Relaxed structures from a DFT study of these cases:
- HCOOH adsorbed on amorphous Al2O3 with 7.2 OH per nm²
- the reaction HCOOH → CHO2* + H* on amorphous Al2O3 with 7.2 OH per nm²
- the reaction OH* + HCOOH → O2CH* + H2O on amorphous Al2O3 with 7.2 OH per nm²
- the reaction HCOOH → O2CH* + H* (by O-H scission) on amorphous Al2O3 with 7.2 OH per nm²

They can include metastable forms and reference structures, such as a clean host or a free molecule. Learned potentials proposed many of the starting structures, and made any amorphous part.

A slab (Al36CH16O63), relaxed in r2SCAN+rVV10 with the first 52 atoms held:
116
Lattice="10.3634 0 0 -0.0736 10.699 0 0 0 30" pbc="T T F"
H 0.559 4.656 6
H 9.607 0.713 6.198
H 5.632 10.403 6.731
O 0.467 5.129 6.828
O 9.748 10.666 6.761
H 9.216 6.821 7.071
O 5.081 10.394 7.52
H 5.85 3.325 7.611
H 1.074 0.032 7.696
O 8.667 6.339 7.703
O 9.895 2.857 7.856
O 7.309 9.059 7.923
O 7.394 1.112 8.008
O 5.21 2.731 8.013
O 2.407 3.369 8.13
Al 9.449 4.684 8.081
Al 1.776 5.05 8.104
O 2.843 6.349 8.106
Al 8.641 10.293 8.097
O 1.708 0.529 8.281
Al 1.059 2.227 8.485
Al 5.694 1.061 8.626
O 7.882 4.029 8.639
O 9.609 8.793 8.656
Al 8.473 2.212 8.85
Al 5.698 9.097 8.78
Al 8.071 7.672 8.858
O 3.776 9.044 9.201
Al 3.864 3.176 9.336
O 0.419 4.942 9.326
O 9.387 0.712 9.424
Al 3.141 7.388 9.432
O 4.031 1.361 9.509
O 6.329 7.542 9.528
Al 2.936 10.63 9.5
O 5.972 10.427 9.972
Al 6.879 4.149 10.114
O 0.801 2.328 10.245
O 5.134 4.168 10.174
Al 10.305 8.272 10.16
O 1.593 7.613 10.329
O 9.011 7.104 10.36
O 7.605 2.534 10.503
O 2.728 4.054 10.619
Al 0.226 0.58 10.739
O 4.096 6.629 10.674
Al 0.954 4.024 10.782
O 1.936 10.629 10.955
O 7.274 5.504 11.122
Al 5.875 6.843 11.183
O 9.971 9.604 11.252
Al 4.009 4.947 11.604
Al 5.92 10.13 11.646
Al 8.886 5.929 11.698
O 10.069 4.564 11.964
Al 8.033 1.805 12.083
Al 1.982 7.278 12.077
O 9.758 1.326 12.209
O 6.356 8.431 12.176
O 4.411 10.549 12.485
O 7.004 0.482 12.552
O 2.452 5.644 12.555
O 5.235 5.96 12.612
O 0.282 7.47 12.708
Al 2.559 10.395 12.733
O 4.473 3.605 12.821
Al 10.069 9.173 12.905
O 2.768 8.503 13.06
O 7.591 3.08 13.197
O 2.259 1.48 13.25
O 8.626 5.955 13.505
O 0.885 10.234 13.546
Al 0.386 1.228 13.733
Al 3.465 2.561 13.791
Al 5.993 3.318 13.811
Al 9.707 4.378 13.833
Al 7.035 8.513 13.844
O 8.784 8.657 13.966
Al 5.191 0.193 14.105
Al 2.244 5.398 14.284
Al 5.128 6.131 14.311
O 0.161 2.89 14.388
O 5.008 1.9 14.5
Al 9.954 7.079 14.462
O 0.55 5.541 14.572
O 2.56 3.724 14.818
O 6.48 7.145 14.785
O 6.477 9.953 14.779
O 3.538 10.165 14.779
O 9.376 0.826 14.938
H 1.623 3.338 14.902
O 6.03 4.713 14.927
O 3.491 6.527 14.864
Al 2.848 8.355 14.926
Al 7.634 5.66 15.08
O 1.006 8.058 15.232
O 8.625 4.198 15.345
H 3.086 10.695 15.504
Al 7.937 10.647 15.61
Al 9.113 2.512 15.663
O 8.844 6.792 15.938
O 7.498 1.614 16.164
H 0.921 8.143 16.19
H 8.532 7.637 16.327
O 2.096 0.868 16.352
O 3.221 8.483 16.652
H 6.831 1.895 16.79
O 8.312 9.456 16.818
H 3.405 7.66 17.106
O 9.894 2.56 17.26
C 1.726 0.27 17.369
H 10.268 3.401 17.527
H 8.945 9.703 17.496
H 0.216 1.481 17.715
H 2.203 10.085 17.719
O 0.698 0.581 18.082

A slab (Al36H14O61), relaxed in r2SCAN+rVV10 with the first 52 atoms held:
111
Lattice="10.3634 0 0 -0.0736 10.699 0 0 0 30" pbc="T T F"
H 0.559 4.656 6
H 9.607 0.713 6.198
H 5.632 10.403 6.731
O 0.467 5.129 6.828
O 9.748 10.666 6.761
H 9.216 6.821 7.071
O 5.081 10.394 7.52
H 5.85 3.325 7.611
H 1.074 0.032 7.696
O 8.667 6.339 7.703
O 9.895 2.857 7.856
O 7.309 9.059 7.923
O 7.394 1.112 8.008
O 5.21 2.731 8.013
O 2.407 3.369 8.13
Al 9.449 4.684 8.081
Al 1.776 5.05 8.104
O 2.843 6.349 8.106
Al 8.641 10.293 8.097
O 1.708 0.529 8.281
Al 1.059 2.227 8.485
Al 5.694 1.061 8.626
O 7.882 4.029 8.639
O 9.609 8.793 8.656
Al 8.473 2.212 8.85
Al 5.698 9.097 8.78
Al 8.071 7.672 8.858
O 3.776 9.044 9.201
Al 3.864 3.176 9.336
O 0.419 4.942 9.326
O 9.387 0.712 9.424
Al 3.141 7.388 9.432
O 4.031 1.361 9.509
O 6.329 7.542 9.528
Al 2.936 10.63 9.5
O 5.972 10.427 9.972
Al 6.879 4.149 10.114
O 0.801 2.328 10.245
O 5.134 4.168 10.174
Al 10.305 8.272 10.16
O 1.593 7.613 10.329
O 9.011 7.104 10.36
O 7.605 2.534 10.503
O 2.728 4.054 10.619
Al 0.226 0.58 10.739
O 4.096 6.629 10.674
Al 0.954 4.024 10.782
O 1.936 10.629 10.955
O 7.274 5.504 11.122
Al 5.875 6.843 11.183
O 9.971 9.604 11.252
Al 4.009 4.947 11.604
Al 5.89 10.12 11.64
Al 8.892 5.934 11.701
O 10.054 4.546 11.952
Al 8.015 1.819 12.087
Al 1.986 7.265 12.085
O 9.743 1.327 12.215
O 6.375 8.448 12.192
O 4.39 10.533 12.496
O 6.89 0.555 12.574
O 2.478 5.648 12.571
O 5.235 5.972 12.622
O 0.262 7.422 12.661
Al 2.556 10.392 12.688
O 4.517 3.566 12.764
Al 10.095 9.124 12.898
O 2.733 8.531 13.065
O 7.632 3.125 13.176
O 2.312 1.425 13.323
O 8.609 5.929 13.51
O 0.882 10.225 13.53
Al 0.407 1.207 13.708
Al 3.495 2.589 13.826
Al 6.013 3.338 13.778
Al 9.673 4.362 13.811
Al 7.062 8.505 13.874
Al 5.347 0.238 14.036
O 8.813 8.629 13.969
O 0.304 2.915 14.338
Al 2.266 5.353 14.317
Al 5.125 6.143 14.327
O 5.074 1.914 14.498
O 0.546 5.514 14.527
Al 9.955 7.036 14.461
H 1.245 3.254 14.664
O 2.625 3.735 14.793
O 6.486 7.145 14.807
O 6.619 9.996 14.781
O 6.043 4.715 14.918
O 3.488 6.57 14.883
Al 2.842 8.336 14.936
O 3.884 9.993 14.9
O 9.433 0.914 14.95
Al 7.641 5.626 15.096
O 0.974 8.045 15.175
O 8.652 4.132 15.34
Al 8.049 10.652 15.645
Al 9.189 2.521 15.869
O 8.85 6.739 15.938
H 3.888 10.074 15.87
H 0.799 8.403 16.053
O 7.612 1.562 16.34
H 8.565 7.583 16.344
O 3.004 8.639 16.687
O 8.505 9.41 16.774
H 6.902 1.821 16.926
O 10.14 2.638 17.288
H 2.943 7.907 17.3
H 0.404 1.975 17.565
H 8.739 9.629 17.676
